Relaxed structures: F-43m GaP(110) on Fm-3m BaS(100)

6 cells of GaP(110) on 6 of BaS(100), with [1-1-1] along [011]; the film is strained by +1.8% and −4.0% in the plane and +0.5% along its normal. The learned potential PET-MAD placed the film on the substrate, for up to three pairs of terminations. DFT then relaxed up to 6 Å on each side of the interface, with the rest of the substrate held and the rest of the film rigid, and the same atoms of each slab alone.

The interface (36 Ba, 60 Ga, 60 P and 36 S atoms), relaxed in r2SCAN+rVV10:
192
Lattice="9.034 0 0 0 13.551 0 0 0 50.4" pbc="T T F"
S 0.002 0.002 6.797
S 4.519 0.002 6.797
Ba 2.262 2.259 6.791
Ba 6.779 2.259 6.791
S 0.002 4.519 6.797
S 4.519 4.519 6.797
Ba 2.262 6.776 6.791
Ba 6.779 6.776 6.791
S 0.002 9.036 6.797
S 4.519 9.036 6.797
Ba 2.262 11.293 6.791
Ba 6.779 11.293 6.791
Ba 0.004 0.004 9.931
Ba 4.521 0.004 9.931
S 2.26 2.264 9.923
S 6.777 2.264 9.923
Ba 0.004 4.521 9.931
Ba 4.521 4.521 9.931
S 2.26 6.781 9.923
S 6.777 6.781 9.923
Ba 0.004 9.038 9.931
Ba 4.521 9.038 9.931
S 2.26 11.298 9.923
S 6.777 11.298 9.923
S 0 0 13.139
S 4.517 0 13.139
Ba 2.259 2.259 13.139
Ba 6.775 2.259 13.139
S 0 4.517 13.139
S 4.517 4.517 13.139
Ba 2.259 6.776 13.139
Ba 6.775 6.776 13.139
S 0 9.034 13.139
S 4.517 9.034 13.139
Ba 2.259 11.293 13.139
Ba 6.775 11.293 13.139
Ba 0 0 16.334
Ba 4.517 0 16.334
S 2.259 2.259 16.334
S 6.775 2.259 16.334
Ba 0 4.517 16.334
Ba 4.517 4.517 16.334
S 2.259 6.776 16.334
S 6.775 6.776 16.334
Ba 0 9.034 16.334
Ba 4.517 9.034 16.334
S 2.259 11.293 16.334
S 6.775 11.293 16.334
Ba 6.779 2.251 19.469
Ba 2.271 6.749 19.529
Ba 6.778 6.781 19.523
S 0.041 9.017 19.544
S 4.487 9.04 19.476
Ba 6.794 11.272 19.516
S 4.559 0.016 19.625
S 9 0.031 19.566
Ba 2.269 2.25 19.551
S 4.566 4.469 19.578
S 8.999 4.479 19.58
Ba 2.244 11.301 19.558
S 6.758 11.23 22.549
S 2.271 2.251 22.574
S 2.329 6.715 22.631
S 6.773 6.81 22.561
Ba 4.524 9.029 22.615
S 2.213 11.3 22.7
Ba 4.506 4.531 22.836
Ba 0.046 4.565 22.756
Ba 0.013 8.989 22.768
Ba 0.024 13.501 22.812
Ba 4.472 13.46 22.815
S 6.888 2.207 23.598
Ga 6.577 2.854 25.835
P 7.281 5.117 25.805
P 7.296 11.941 25.806
P 1.26 0.603 25.864
P 4.231 2.931 25.872
P 1.208 7.441 25.869
P 4.276 9.669 25.868
Ga 3.416 7.595 26.429
Ga 6.487 9.869 26.422
Ga 3.434 0.878 26.465
Ga 0.399 5.362 26.488
Ga 0.444 12.095 26.479
P 7.33 1.69 27.823
Ga 0.597 1.667 27.891
Ga 3.679 3.897 27.917
Ga 6.687 6.13 27.852
Ga 0.64 8.415 27.946
Ga 3.662 10.715 27.913
Ga 6.737 12.973 27.892
P 1.361 3.908 27.994
P 4.368 6.155 27.962
P 7.365 8.409 27.98
P 1.357 10.659 28.015
P 4.402 12.954 27.963
Ga 6.682 2.776 29.836
Ga 3.656 0.545 29.908
P 1.338 0.553 29.861
P 4.366 2.792 29.887
Ga 0.627 5.053 29.919
P 7.351 5.05 29.866
P 1.351 7.3 29.896
Ga 3.666 7.317 29.905
P 4.356 9.577 29.873
Ga 6.667 9.581 29.912
P 7.366 11.836 29.878
Ga 0.643 11.851 29.927
Ga 0.647 1.663 31.821
P 7.376 1.655 31.822
P 1.354 3.914 31.822
Ga 3.659 3.922 31.821
P 4.365 6.172 31.822
Ga 6.67 6.18 31.821
Ga 0.647 8.439 31.821
P 7.376 8.431 31.822
P 1.354 10.689 31.822
Ga 3.659 10.697 31.821
P 4.365 12.948 31.822
Ga 6.67 12.956 31.821
P 1.354 0.526 33.753
Ga 3.659 0.534 33.752
P 4.365 2.784 33.753
Ga 6.67 2.792 33.752
P 7.376 5.043 33.753
Ga 0.647 5.051 33.752
P 1.354 7.301 33.753
Ga 3.659 7.309 33.752
P 4.365 9.56 33.753
Ga 6.67 9.568 33.752
Ga 0.647 11.826 33.752
P 7.376 11.818 33.753
Ga 0.647 1.663 35.684
P 7.376 1.655 35.684
P 1.354 3.914 35.684
Ga 3.659 3.922 35.684
P 4.365 6.172 35.684
Ga 6.67 6.18 35.684
Ga 0.647 8.439 35.684
P 7.376 8.431 35.684
P 1.354 10.689 35.684
Ga 3.659 10.697 35.684
P 4.365 12.948 35.684
Ga 6.67 12.956 35.684
P 1.354 0.526 37.616
Ga 3.659 0.534 37.615
P 4.365 2.784 37.616
Ga 6.67 2.792 37.615
P 7.376 5.043 37.616
Ga 0.647 5.051 37.615
P 1.354 7.301 37.616
Ga 3.659 7.309 37.615
P 4.365 9.56 37.616
Ga 6.67 9.568 37.615
Ga 0.647 11.826 37.615
P 7.376 11.818 37.616
Ga 0.641 1.679 39.518
Ga 3.652 3.937 39.518
Ga 6.664 6.196 39.518
Ga 0.641 8.454 39.518
Ga 3.652 10.713 39.518
Ga 6.664 12.971 39.518
P 7.363 1.673 39.561
P 1.34 3.932 39.561
P 4.352 6.19 39.561
P 7.363 8.449 39.561
P 1.34 10.707 39.561
P 4.352 12.966 39.561
P 1.343 0.524 41.453
Ga 3.651 0.528 41.549
P 4.354 2.782 41.453
Ga 6.662 2.786 41.549
Ga 0.64 5.045 41.549
P 7.366 5.041 41.453
P 1.343 7.299 41.453
Ga 3.651 7.303 41.549
P 4.354 9.558 41.453
Ga 6.662 9.562 41.549
Ga 0.64 11.82 41.549
P 7.366 11.816 41.453
Ga 0.42 1.979 43.001
Ga 3.431 4.237 43.001
Ga 6.443 6.496 43.001
Ga 0.42 8.754 43.001
Ga 3.431 11.013 43.001
Ga 6.443 13.271 43.001
P 7.265 1.781 43.618
P 1.242 4.039 43.618
P 4.253 6.298 43.618
P 7.265 8.556 43.618
P 1.242 10.815 43.618
P 4.253 13.073 43.618

The strained slab of F-43m GaP(110) alone (60 Ga and 60 P atoms), relaxed in r2SCAN+rVV10:
120
Lattice="9.034 0 0 0 13.551 0 0 0 32" pbc="T T F"
P 1.254 0.635 7.09
P 4.267 2.893 7.09
P 7.278 5.152 7.09
P 1.255 7.411 7.09
P 4.266 9.669 7.091
P 7.277 11.928 7.09
Ga 3.443 0.832 7.716
Ga 6.455 3.091 7.716
Ga 0.432 5.349 7.716
Ga 3.443 7.607 7.716
Ga 6.455 9.866 7.716
Ga 0.432 12.124 7.716
Ga 0.661 1.638 9.158
Ga 3.673 3.896 9.158
Ga 6.684 6.155 9.158
Ga 0.661 8.413 9.158
Ga 3.673 10.672 9.159
Ga 6.684 12.93 9.159
P 7.383 1.635 9.255
P 1.361 3.893 9.255
P 4.372 6.152 9.255
P 7.383 8.41 9.255
P 1.361 10.668 9.255
P 4.372 12.927 9.255
P 1.353 0.53 11.151
Ga 3.667 0.532 11.193
P 4.364 2.789 11.151
Ga 6.678 2.79 11.193
Ga 0.655 5.049 11.193
P 7.375 5.047 11.151
P 1.352 7.306 11.151
Ga 3.667 7.307 11.193
P 4.364 9.564 11.151
Ga 6.678 9.566 11.193
Ga 0.655 11.824 11.193
P 7.375 11.823 11.152
Ga 0.659 1.65 13.103
P 7.388 1.641 13.104
P 1.365 3.9 13.104
Ga 3.67 3.908 13.103
P 4.377 6.159 13.104
Ga 6.681 6.167 13.103
Ga 0.659 8.425 13.103
P 7.388 8.417 13.104
P 1.365 10.676 13.104
Ga 3.67 10.684 13.103
P 4.377 12.934 13.104
Ga 6.681 12.942 13.103
P 1.365 0.512 15.035
Ga 3.67 0.52 15.035
P 4.377 2.771 15.035
Ga 6.681 2.779 15.035
Ga 0.659 5.037 15.035
P 7.388 5.029 15.035
P 1.365 7.288 15.035
Ga 3.67 7.296 15.035
P 4.377 9.546 15.035
Ga 6.681 9.554 15.035
Ga 0.659 11.813 15.035
P 7.388 11.805 15.035
Ga 0.659 1.65 16.966
P 7.388 1.641 16.967
P 1.365 3.9 16.967
Ga 3.67 3.908 16.966
P 4.377 6.159 16.967
Ga 6.681 6.167 16.966
Ga 0.659 8.425 16.966
P 7.388 8.417 16.967
P 1.365 10.676 16.967
Ga 3.67 10.684 16.966
P 4.377 12.934 16.967
Ga 6.681 12.942 16.966
P 1.365 0.512 18.898
Ga 3.67 0.52 18.897
P 4.377 2.771 18.898
Ga 6.681 2.779 18.897
Ga 0.659 5.037 18.897
P 7.388 5.029 18.898
P 1.365 7.288 18.898
Ga 3.67 7.296 18.897
P 4.377 9.546 18.898
Ga 6.681 9.554 18.897
Ga 0.659 11.813 18.897
P 7.388 11.805 18.898
Ga 0.653 1.665 20.801
P 7.375 1.66 20.843
P 1.352 3.918 20.843
Ga 3.664 3.924 20.801
P 4.363 6.177 20.843
Ga 6.675 6.182 20.801
Ga 0.653 8.441 20.801
P 7.375 8.435 20.843
P 1.352 10.694 20.843
Ga 3.664 10.699 20.801
P 4.363 12.952 20.843
Ga 6.675 12.958 20.801
P 1.355 0.51 22.735
P 4.366 2.769 22.735
P 7.377 5.027 22.735
P 1.355 7.286 22.735
P 4.366 9.544 22.735
P 7.377 11.803 22.735
Ga 3.663 0.514 22.831
Ga 6.674 2.773 22.831
Ga 0.651 5.031 22.831
Ga 3.663 7.29 22.831
Ga 6.674 9.548 22.831
Ga 0.651 11.807 22.831
Ga 0.432 1.965 24.284
Ga 3.443 4.224 24.284
Ga 6.454 6.482 24.284
Ga 0.432 8.741 24.284
Ga 3.443 10.999 24.284
Ga 6.454 13.258 24.284
P 7.276 1.767 24.901
P 1.254 4.026 24.901
P 4.265 6.284 24.901
P 7.276 8.543 24.901
P 1.254 10.801 24.901
P 4.265 13.06 24.901
